Relaxed structures: Si0.65625Ge0.34375/Si0.15625Ge0.84375 on Si0.28125Ge0.71875(001)

Each layer is strained to the substrate's lattice, and an alloy is one quasirandom cell.

Bulk Si0.65625Ge0.34375, strained in its (001) plane (11 Ge and 21 Si atoms), relaxed in r2SCAN+rVV10:
32
Lattice="7.904 0 0 0 7.904 0 0 0 10.8676" pbc="T T T"
Si 0.033 0.007 0.647
Ge 7.885 3.945 0.648
Ge 3.971 3.975 0.664
Si 3.92 7.883 0.663
Si 1.981 0.021 2.017
Si 5.928 3.959 2.038
Ge 5.925 7.895 1.987
Ge 1.976 3.93 2.067
Si 2.006 1.94 3.401
Ge 5.898 1.99 3.399
Ge 5.927 5.912 3.43
Ge 1.977 5.967 3.431
Ge 0.03 1.946 4.763
Si 3.923 1.971 4.784
Si 3.951 5.932 4.812
Si 0 5.957 4.791
Si 3.948 0.006 6.128
Si 3.94 3.945 6.131
Ge 0.011 3.975 6.145
Si 0.003 7.883 6.143
Si 5.928 0.022 7.444
Si 5.904 3.932 7.478
Si 2 3.959 7.504
Si 1.976 7.897 7.471
Si 1.955 1.969 8.798
Si 5.95 1.961 8.797
Si 1.982 5.936 8.827
Ge 5.921 5.945 8.826
Ge 3.952 1.945 10.15
Si 0.001 1.95 10.145
Si 0.028 5.953 10.174
Si 3.923 5.958 10.179

Bulk Si0.15625Ge0.84375, strained in its (001) plane (27 Ge and 5 Si atoms), relaxed in r2SCAN+rVV10:
32
Lattice="7.904 0 0 0 7.904 0 0 0 11.2586" pbc="T T T"
Ge 3.956 0.004 0.709
Si 7.899 0.008 0.717
Ge 3.957 3.948 0.709
Ge 7.898 3.943 0.717
Ge 1.949 0.006 2.101
Ge 5.955 0.032 2.124
Ge 1.975 3.946 2.123
Ge 5.928 3.921 2.147
Ge 1.992 1.971 3.547
Si 5.915 1.972 3.546
Ge 1.962 5.933 3.524
Ge 5.941 5.933 3.524
Si 3.978 1.972 4.898
Ge 7.877 1.976 4.948
Ge 3.952 5.933 4.918
Ge 7.903 5.928 4.972
Ge 3.957 0.031 6.305
Si 7.9 0.005 6.326
Ge 3.957 3.922 6.304
Si 7.901 3.947 6.327
Ge 1.953 0.008 7.705
Ge 5.952 0.004 7.711
Ge 1.949 3.944 7.712
Ge 5.957 3.948 7.718
Ge 1.963 1.972 9.141
Ge 5.941 1.972 9.141
Ge 1.966 5.932 9.135
Ge 5.937 5.932 9.136
Ge 3.952 1.975 10.541
Ge 3.956 5.929 10.547
Ge 0 1.948 10.578
Ge 7.899 5.955 10.585

A superlattice of the two layers (59 Ge and 37 Si atoms), relaxed in r2SCAN:
96
Lattice="7.904 0 0 0 7.904 0 0 0 33.1894" pbc="T T T"
Si 0.025 0.013 0.703
Si 3.928 0.031 0.655
Ge 3.982 3.923 0.652
Ge 7.878 3.942 0.704
Si 1.994 0.034 2.027
Ge 5.912 0.002 2.015
Ge 1.993 3.921 2.074
Si 5.915 3.952 2.066
Si 2.011 1.941 3.422
Ge 5.893 1.992 3.432
Ge 5.912 5.914 3.443
Ge 1.992 5.967 3.43
Ge 0.033 1.947 4.779
Si 3.921 1.971 4.811
Si 3.948 5.933 4.834
Si 0.003 5.957 4.786
Si 3.946 0.005 6.145
Si 3.939 3.946 6.147
Si 0.004 7.879 6.149
Ge 0.013 3.98 6.152
Si 5.928 0.02 7.451
Si 5.905 3.934 7.484
Si 1.999 3.96 7.512
Si 1.974 7.896 7.48
Si 1.954 1.969 8.801
Si 5.95 1.962 8.799
Si 1.982 5.935 8.831
Ge 5.92 5.944 8.831
Si 0.001 1.95 10.142
Ge 3.95 1.946 10.154
Si 0.029 5.952 10.17
Si 3.92 5.957 10.181
Si 0.034 0.006 11.503
Ge 7.887 3.945 11.507
Ge 3.968 3.978 11.538
Si 3.918 7.881 11.532
Ge 5.931 7.892 12.844
Si 1.973 0.018 12.88
Ge 1.967 3.931 12.937
Si 5.936 3.961 12.899
Ge 5.904 1.987 14.248
Si 1.996 1.934 14.262
Ge 5.941 5.914 14.29
Ge 1.963 5.968 14.305
Ge 0.023 1.94 15.632
Si 3.928 1.966 15.613
Si 3.958 5.934 15.645
Si 7.897 5.959 15.689
Ge 3.96 0.007 17.003
Ge 3.945 3.941 16.988
Ge 0.003 3.959 17.018
Si 7.894 7.895 17.032
Ge 1.953 0.002 18.402
Ge 5.95 0.035 18.431
Ge 1.979 3.948 18.429
Ge 5.921 3.916 18.434
Ge 1.993 1.969 19.845
Si 5.913 1.975 19.845
Ge 1.967 5.933 19.828
Ge 5.935 5.928 19.817
Si 3.978 1.972 21.197
Ge 7.877 1.977 21.243
Ge 3.955 5.931 21.221
Ge 7.901 5.927 21.265
Ge 3.958 0.032 22.603
Si 7.9 0.005 22.62
Ge 3.957 3.92 22.603
Si 7.901 3.947 22.62
Ge 1.95 0.009 24.001
Ge 5.955 0.005 24.008
Ge 1.946 3.944 24.005
Ge 5.96 3.948 24.012
Ge 1.96 1.975 25.436
Ge 5.944 1.973 25.436
Ge 1.965 5.93 25.43
Ge 5.94 5.931 25.43
Ge 3.953 1.979 26.832
Ge 3.957 5.926 26.837
Ge -0.001 1.951 26.877
Ge 7.9 5.953 26.883
Ge 3.955 0.004 28.25
Si 7.901 0.009 28.268
Ge 3.961 3.949 28.265
Ge 7.895 3.944 28.282
Ge 1.953 0.007 29.646
Ge 5.951 0.031 29.662
Ge 1.98 3.947 29.679
Ge 5.924 3.923 29.719
Ge 2 1.968 31.098
Si 5.908 1.955 31.096
Ge 1.968 5.937 31.072
Ge 5.936 5.95 31.084
Si 3.98 1.944 32.463
Ge 7.877 1.947 32.477
Ge 0.006 5.958 32.514
Ge 3.947 5.963 32.483
